Relaxed point defects in Sr3W2O9 (C2/c)

Each is one defect in a periodic cell, named by the atoms that it adds and removes. Nearby atoms may have rearranged, and its site needn't be the most stable one. Unless it was free, the lattice is the bulk crystal's, which may come from another functional.

One interstitial Zn atom (O54Sr18W12Zn), loosely relaxed in r2SCAN:
85
Lattice="9.6663 0 0.0323 4.8331 8.3768 0.0162 -3.1776 0 13.4064" pbc="T T T"
Zn 2.383 1.45 0.014
Sr 5.662 1.421 0.855
Sr 10.433 4.243 0.893
Sr 5.597 6.976 0.888
O 8.207 2.918 1.224
O 5.653 3.997 1.247
O 3.365 5.704 1.198
O 7.847 0.082 1.258
O 3.435 0.182 1.26
O 0.845 1.12 1.325
O 7.843 5.676 1.285
O 10.489 6.787 1.265
O 2.935 2.892 1.362
W 7.24 4.176 2.138
W 12.079 6.969 2.144
W 2.434 1.354 2.461
O 6.617 2.594 3.342
O 4.127 7.066 3.318
Sr 8.83 1.369 3.371
Sr 4.042 4.226 3.375
O 8.943 4.296 3.357
O 11.437 5.404 3.366
Sr 8.915 6.938 3.4
O 6.692 8.168 3.436
O 4.065 1.545 3.452
O 6.35 5.348 3.509
O 11.206 8.178 3.503
O 1.471 2.536 3.574
W 5.699 1.402 4.689
W 10.458 4.229 4.703
W 5.635 6.936 4.685
O 0.191 0.077 5.462
O 4.692 0.133 5.549
O 5.07 2.887 5.519
O 2.395 3.988 5.518
O 9.859 5.708 5.545
O 7.268 1.197 5.59
O 9.48 2.969 5.6
O 4.63 5.713 5.588
O 7.217 6.737 5.58
Sr 2.429 1.402 5.929
Sr 7.258 4.201 5.906
Sr 12.086 7.007 5.934
Sr -0.776 1.44 7.508
Sr 4.025 4.178 7.573
Sr 8.842 7.025 7.585
O 4.029 1.617 7.905
O 6.604 2.696 7.916
O 1.466 2.783 7.936
O 8.908 4.508 7.923
O 1.833 5.52 7.876
O 6.241 5.499 7.918
O 6.605 8.272 7.892
O 4.058 7.252 7.957
O 11.038 8.303 7.954
W 5.617 1.414 8.784
W 0.831 4.279 8.765
W 5.665 6.973 8.783
O -0.204 2.968 9.948
O 0.222 0.198 9.984
O 7.28 1.243 9.968
O 4.963 3.013 10.006
O 7.289 6.876 10.039
Sr 2.478 1.459 10.081
O 2.387 4.119 10.102
Sr 7.232 4.26 10.08
O 4.725 5.8 10.13
O 9.829 5.782 10.059
Sr 2.421 6.968 10.093
O 4.715 0.231 10.155
W -0.784 1.457 10.971
W 4.053 4.221 11.341
W 8.869 7.018 11.35
O 0.773 1.754 12.132
O 3.475 8.34 12.132
O 3.451 2.731 12.207
O 7.853 2.667 12.159
O 5.63 4.42 12.241
O 3.095 5.496 12.248
O 8.243 5.538 12.218
O 7.871 8.273 12.236
O 10.448 7.199 12.263
Sr 5.648 1.401 12.579
Sr 0.848 4.273 12.553
Sr 5.643 6.972 12.589

One interstitial Zn atom (O54Sr18W12Zn, charge +1, atomic moments summing to 0.9 μB), loosely relaxed in r2SCAN:
85
Lattice="9.6663 0 0.0323 4.8331 8.3768 0.0162 -3.1776 0 13.4064" pbc="T T T"
Zn 2.385 1.45 0.013
Sr 5.657 1.42 0.859
Sr 10.437 4.24 0.897
Sr 5.6 6.978 0.887
O 8.204 2.921 1.225
O 5.656 4 1.247
O 3.362 5.706 1.197
O 7.847 0.077 1.255
O 3.426 0.186 1.26
O 0.854 1.129 1.331
O 7.843 5.672 1.28
O 10.492 6.793 1.265
O 2.931 2.881 1.364
W 7.238 4.182 2.131
W 12.077 6.972 2.139
W 2.432 1.354 2.468
O 6.6 2.588 3.337
O 4.128 7.066 3.321
Sr 8.828 1.372 3.371
O 4.059 1.544 3.448
Sr 4.041 4.226 3.374
O 8.936 4.292 3.363
O 11.427 5.399 3.361
Sr 8.913 6.937 3.4
O 6.688 8.172 3.432
O 6.349 5.354 3.506
O 11.209 8.179 3.507
O 1.475 2.532 3.581
W 5.705 1.403 4.696
W 10.455 4.233 4.709
W 5.63 6.929 4.691
O 0.19 0.072 5.465
O 4.688 0.141 5.541
O 5.069 2.882 5.526
O 2.39 3.995 5.518
O 7.267 1.206 5.591
O 9.483 2.972 5.599
O 4.631 5.71 5.589
O 9.859 5.711 5.55
O 7.211 6.744 5.577
Sr 2.423 1.405 5.933
Sr 7.259 4.201 5.906
Sr 12.087 7.009 5.927
Sr -0.774 1.437 7.513
Sr 4.026 4.182 7.575
Sr 8.845 7.021 7.588
O 4.03 1.615 7.902
O 6.607 2.688 7.923
O 1.46 2.783 7.94
O 8.916 4.496 7.92
O 1.829 5.519 7.874
O 6.246 5.496 7.915
O 6.609 8.263 7.892
O 11.041 8.31 7.948
O 4.064 7.239 7.953
W 5.61 1.416 8.778
W 0.835 4.285 8.761
W 5.667 6.969 8.778
O 0.214 0.21 9.964
O 7.283 1.245 9.974
O -0.202 2.974 9.962
O 4.962 3.005 10.008
O 7.288 6.881 10.041
O 4.724 0.23 10.15
Sr 2.477 1.457 10.085
O 2.392 4.118 10.096
Sr 7.231 4.258 10.084
O 4.734 5.802 10.133
O 9.83 5.778 10.056
Sr 2.422 6.973 10.094
W -0.783 1.457 10.969
W 4.053 4.219 11.345
W 8.87 7.016 11.354
O 0.768 1.742 12.127
O 3.485 8.346 12.127
O 3.447 2.74 12.213
O 7.858 2.661 12.164
O 5.628 4.417 12.238
O 3.096 5.495 12.245
O 8.248 5.543 12.221
O 7.881 8.274 12.237
O 10.447 7.202 12.258
Sr 0.847 4.266 12.549
Sr 5.647 1.405 12.576
Sr 5.646 6.973 12.586

One interstitial Cl atom (ClO54Sr18W12, charge -1), loosely relaxed in r2SCAN:
85
Lattice="9.6663 0 0.0323 4.8331 8.3768 0.0162 -3.1776 0 13.4064" pbc="T T T"
Sr 5.729 1.338 0.7
Sr 5.507 7.037 0.842
Sr 10.391 4.162 1.014
O 10.579 6.898 1.075
O 8.003 0.031 1.226
O 3.506 0.239 1.163
O 0.84 1.232 1.161
O 3.067 2.907 1.228
O 5.703 4.106 1.177
O 3.359 5.686 1.209
Cl 7.966 5.801 1.156
O 8.094 2.81 1.41
W 2.468 1.41 2.038
W 12.058 6.975 2.098
W 6.983 3.82 2.48
O 5.552 2.456 2.843
O 6.402 7.973 3.087
O 1.301 2.839 3.217
O 6.29 0.004 3.279
Sr 8.999 1.246 3.325
O 11.33 5.608 3.337
Sr 3.875 4.209 3.396
O 8.878 4.51 3.363
O 6.249 5.265 3.535
O 3.932 7.066 3.466
Sr 8.905 7.104 3.526
O 3.431 1.389 3.634
O 7.341 2.79 4.09
W 5.821 1.435 4.621
W 10.369 4.179 4.596
W 5.658 7.008 4.605
O 0.323 0.153 5.435
O 2.373 4.049 5.4
O 4.796 0.162 5.513
O 5.048 2.858 5.472
O 9.821 5.674 5.548
O 7.269 6.867 5.462
O 7.28 0.968 5.599
O 9.539 2.941 5.594
O 4.722 5.765 5.591
Sr 12.067 6.883 5.787
Sr 2.542 1.471 5.91
Sr 7.318 4.347 5.938
Sr -0.782 1.383 7.461
Sr 4.094 4.243 7.497
Sr 8.996 7.056 7.55
O 1.864 5.491 7.85
O 4.154 1.666 7.929
O 1.454 2.729 7.921
O 6.702 2.719 7.851
O 4.166 7.238 7.933
O 6.739 8.276 7.873
O 8.977 4.464 7.993
O 6.315 5.528 7.966
O 11.187 8.345 7.983
W 5.744 1.476 8.785
W 0.909 4.236 8.776
W 5.753 7.05 8.787
O 7.571 1.343 9.923
O 2.74 4.074 9.863
O 0.374 0.178 10.04
Sr 2.558 1.461 10.03
O 7.503 6.88 9.974
Sr 2.551 7.052 10.021
O 4.918 0.253 10.136
O 5.207 2.947 10.064
Sr 7.371 4.244 10.074
O 10.039 5.803 10.052
O 0.096 3.105 10.201
O 4.902 5.858 10.183
W -0.707 1.455 11.293
W 4.126 4.236 11.302
W 9.029 7.008 11.3
O 3.079 5.462 12.116
O 3.52 8.343 12.144
O 8.038 8.311 12.129
O 0.883 1.619 12.193
O 7.976 2.69 12.219
O 3.499 2.756 12.151
O 5.698 4.397 12.222
O 8.38 5.559 12.175
O 10.57 7.256 12.233
Sr 5.826 7.107 12.312
Sr 5.71 1.458 12.601
Sr 0.884 4.181 12.643

One interstitial Cl atom (ClO54Sr18W12, charge +1), loosely relaxed in r2SCAN:
85
Lattice="9.6663 0 0.0323 4.8331 8.3768 0.0162 -3.1776 0 13.4064" pbc="T T T"
Sr 5.64 1.566 0.755
Sr 10.496 4.029 0.858
Sr 5.749 6.706 0.86
O 1.09 1.414 1.007
O 8.166 2.997 1.119
Cl 9.089 0.571 1.18
O 5.674 4.078 1.241
O 3.376 5.739 1.228
O 7.426 0.006 1.292
O 3.544 0.141 1.29
O 7.912 5.644 1.338
O 10.421 6.573 1.35
O 3.175 2.856 1.376
W 2.537 1.344 2.194
W 7.274 4.145 2.151
W 11.956 6.767 2.29
O 6.45 8.182 3.181
O 6.468 2.488 3.252
O 1.384 2.594 3.449
Sr 4.09 4.122 3.434
O 11.412 5.262 3.376
O 6.253 5.433 3.443
Sr 8.802 6.898 3.444
O 3.886 7.086 3.448
O 8.723 4.181 3.521
O 3.866 1.455 3.594
O 11.035 8.067 3.597
Sr 8.814 1.435 3.742
W 5.619 6.945 4.624
W 5.643 1.33 4.704
W 10.5 4.076 4.735
O 0.216 0.069 5.487
O 5.075 2.866 5.508
O 9.862 5.616 5.483
O 7.211 6.826 5.498
O 7.219 1.189 5.596
O 2.404 3.934 5.575
O 4.662 5.718 5.563
O 4.679 0.129 5.672
O 9.517 2.885 5.697
Sr 2.442 1.353 5.927
Sr 7.271 4.221 5.927
Sr 12.069 6.974 5.921
Sr -0.759 1.378 7.639
Sr 4.028 4.222 7.6
Sr 8.9 6.986 7.644
O 4.095 1.667 7.909
O 6.689 2.692 7.893
O 1.451 2.758 7.939
O 1.769 5.522 7.867
O 4.097 7.188 7.944
O 6.652 8.271 7.906
O 8.91 4.434 7.952
O 6.272 5.521 7.954
O 11.126 8.331 7.971
W 5.681 1.454 8.761
W 0.831 4.241 8.784
W 5.689 7.004 8.812
O 0.181 0.323 9.926
Sr 2.46 1.46 10.029
O 5.065 3.058 9.984
O 2.57 4.174 9.952
O 9.854 5.82 10.042
O 7.347 6.913 10.029
O 4.751 0.287 10.125
O 7.306 1.322 10.082
Sr 7.338 4.253 10.079
Sr 2.454 7.016 10.058
O 0.007 3.082 10.153
O 4.804 5.905 10.211
W -0.7 1.398 11.319
W 4.068 4.264 11.29
W 8.905 7.036 11.361
Sr 5.708 1.583 12.089
O 3.438 2.77 12.112
O 0.851 1.65 12.219
O 8.003 2.743 12.168
O 5.642 4.402 12.218
O 3.059 5.478 12.197
O 8.273 5.579 12.244
O 10.49 7.25 12.215
O 3.556 8.304 12.201
O 7.9 8.297 12.212
Sr 0.787 4.217 12.512
Sr 5.776 6.937 12.673

One interstitial Cl atom (ClO54Sr18W12, charge +3), loosely relaxed in r2SCAN:
85
Lattice="9.6663 0 0.0323 4.8331 8.3768 0.0162 -3.1776 0 13.4064" pbc="T T T"
Sr 10.455 4.198 0.83
Sr 5.596 6.901 0.779
O 3.094 2.733 1.028
O 3.322 5.477 1.095
O 3.514 0.074 1.192
O 8.194 2.797 1.235
O 0.968 1.075 1.307
O 7.914 5.604 1.286
O 12.985 8.211 1.327
Sr 6.063 1.054 1.383
O 5.701 3.988 1.386
O 10.624 6.747 1.378
W 7.311 4.127 2.156
W 12.247 6.744 2.181
W 2.479 1.094 2.287
O 4.305 1.444 3.24
O 9.259 4.212 3.185
O 4.462 6.795 3.172
O 1.85 2.598 3.333
Sr 8.937 1.294 3.397
O 6.789 2.574 3.447
Sr 9.021 6.82 3.448
Sr 4.14 4.04 3.466
O 11.694 5.46 3.538
O 6.837 8.152 3.466
O 11.473 8.155 3.528
O 6.633 5.231 3.644
W 5.75 1.331 4.696
W 10.553 4.104 4.655
W 5.666 6.789 4.713
O 4.983 8.319 5.384
O 4.746 0.031 5.493
O 5.06 2.786 5.508
O 9.618 2.769 5.454
O 9.84 5.517 5.506
O 2.438 3.872 5.553
O 4.67 5.6 5.602
O 7.238 6.742 5.623
O 7.26 1.172 5.684
Sr 2.418 1.325 5.856
Sr 7.298 4.104 5.915
Sr 12.065 6.974 5.907
Sr -0.759 1.428 7.52
Sr 3.961 4.204 7.561
Sr 8.792 6.983 7.588
O 3.95 1.599 7.832
O 1.679 5.538 7.82
O 6.535 2.713 7.935
O 8.826 4.351 7.917
O 3.972 7.228 7.946
O 6.458 8.368 7.861
O 1.403 2.811 7.966
O 6.239 5.61 8
O 10.983 8.348 8.067
W 5.481 1.483 8.753
W 0.753 4.301 8.758
W 5.566 7.073 8.8
O 4.791 3.214 9.842
O 9.648 5.921 9.924
O 0.033 0.421 9.95
Sr 2.316 1.568 9.983
Sr 7.169 4.343 10.039
Sr 2.38 7.016 10.011
O 7.225 7.233 10.045
O 7.113 1.485 10.117
O 2.324 4.311 10.071
O 4.63 0.489 10.233
O -0.138 3.103 10.207
O 4.796 6.008 10.252
W -1.06 1.497 11.138
W 4.013 4.229 11.332
W 8.714 7.242 11.312
Sr 0.681 4.765 12.048
O -1.507 0.044 12.12
O 3.352 2.765 12.129
O 8.055 5.737 12.12
O 10.386 7.246 12.108
O 0.743 1.423 12.243
O 5.6 4.301 12.197
O 3.106 5.544 12.234
O 7.974 2.767 12.306
O 3.088 0.033 12.402
Sr 5.611 1.397 12.649
Sr 5.615 7 12.592
Cl 1.066 2.468 13.395

One interstitial Cl atom (ClO54Sr18W12, charge +2, atomic moments summing to 0.9 μB), loosely relaxed in r2SCAN:
85
Lattice="9.6663 0 0.0323 4.8331 8.3768 0.0162 -3.1776 0 13.4064" pbc="T T T"
Sr 5.614 1.551 0.744
Sr 10.459 4.079 0.808
Sr 5.801 6.674 0.861
O 0.97 1.47 1.044
Cl 9.091 0.518 1.072
O 8.179 2.928 1.161
O 3.392 5.771 1.243
O 3.432 0.139 1.265
O 7.47 0.058 1.297
O 5.687 4.061 1.251
O 7.97 5.591 1.333
O 10.463 6.67 1.319
O 3.115 2.846 1.364
W 2.536 1.356 2.249
W 7.286 4.115 2.156
W 11.96 6.738 2.343
O 6.417 8.203 3.179
O 6.461 2.477 3.258
O 1.365 2.588 3.442
Sr 4.107 4.119 3.436
O 11.395 5.256 3.35
O 6.27 5.449 3.422
O 8.718 4.173 3.541
Sr 8.802 6.894 3.454
O 3.876 7.112 3.459
O 3.856 1.457 3.581
O 11.048 8.081 3.565
Sr 8.82 1.405 3.709
W 5.622 6.948 4.639
W 5.672 1.337 4.719
W 10.466 4.055 4.757
O 0.216 0.065 5.5
O 5.076 2.859 5.507
O 2.398 3.921 5.543
O 9.874 5.613 5.482
O 4.667 5.705 5.545
O 7.219 6.838 5.49
O 4.692 0.114 5.636
O 7.24 1.181 5.593
O 9.511 2.864 5.71
Sr 2.445 1.342 5.967
Sr 7.271 4.233 5.956
Sr 12.087 6.975 5.97
Sr 4.026 4.218 7.611
Sr -0.764 1.375 7.669
Sr 8.912 6.994 7.673
O 4.103 1.656 7.895
O 6.681 2.693 7.879
O 1.451 2.756 7.941
O 1.77 5.514 7.864
O 4.105 7.18 7.946
O 6.661 8.267 7.919
O 8.913 4.437 7.953
O 6.279 5.521 7.963
O 11.137 8.335 7.96
W 5.686 1.453 8.757
W 0.831 4.236 8.788
W 5.693 7.004 8.819
O 0.176 0.315 9.939
Sr 2.458 1.453 10.029
O 5.048 3.06 9.968
O 2.565 4.186 9.953
O 9.85 5.835 10.036
O 4.755 0.275 10.111
O 7.32 1.336 10.066
Sr 7.341 4.251 10.076
O 7.332 6.923 10.065
Sr 2.458 7.03 10.055
O 0.012 3.092 10.169
O 4.807 5.91 10.217
W -0.707 1.393 11.32
W 4.058 4.272 11.283
W 8.922 7.038 11.362
Sr 5.694 1.627 12.033
O 3.429 2.784 12.117
O 0.849 1.632 12.221
O 8.003 2.733 12.188
O 5.641 4.391 12.209
O 3.066 5.485 12.2
O 8.288 5.58 12.245
O 10.504 7.242 12.223
O 3.54 8.313 12.216
O 7.945 8.309 12.243
Sr 0.794 4.216 12.498
Sr 5.781 6.955 12.601
